Relaxed crystal structures

CsPSe3 (C2/c), relaxed in r2SCAN+rVV10:
{"group": "C2/c", "cell": {"a": 15.733, "b": 7.104, "c": 13.199, "beta": 117.37}, "sites": [["Cs", "8f", 0.2425, 0.1236, 0.8471], ["P", "8f", 0.0457, 0.0214, 0.9547], ["Se", "8f", 0.9582, 0.8029, 0.8029], ["Se", "8f", 0.1854, 0.8993, 0.0505], ["Se", "8f", 0.0329, 0.306, 0.9012]]}

CsPSe3 (Pbcm), relaxed in r2SCAN+rVV10:
{"group": "Pbcm", "cell": {"a": 6.409, "b": 14.861, "c": 6.846}, "sites": [["Cs", "4d", 0.9082, 0.416, 0.25], ["P", "4d", 0.4247, 0.1694, 0.25], ["Se", "4d", 0.0935, 0.1671, 0.25], ["Se", "4d", 0.5967, 0.0464, 0.25], ["Se", "4c", 0.5888, 0.25, 0]]}
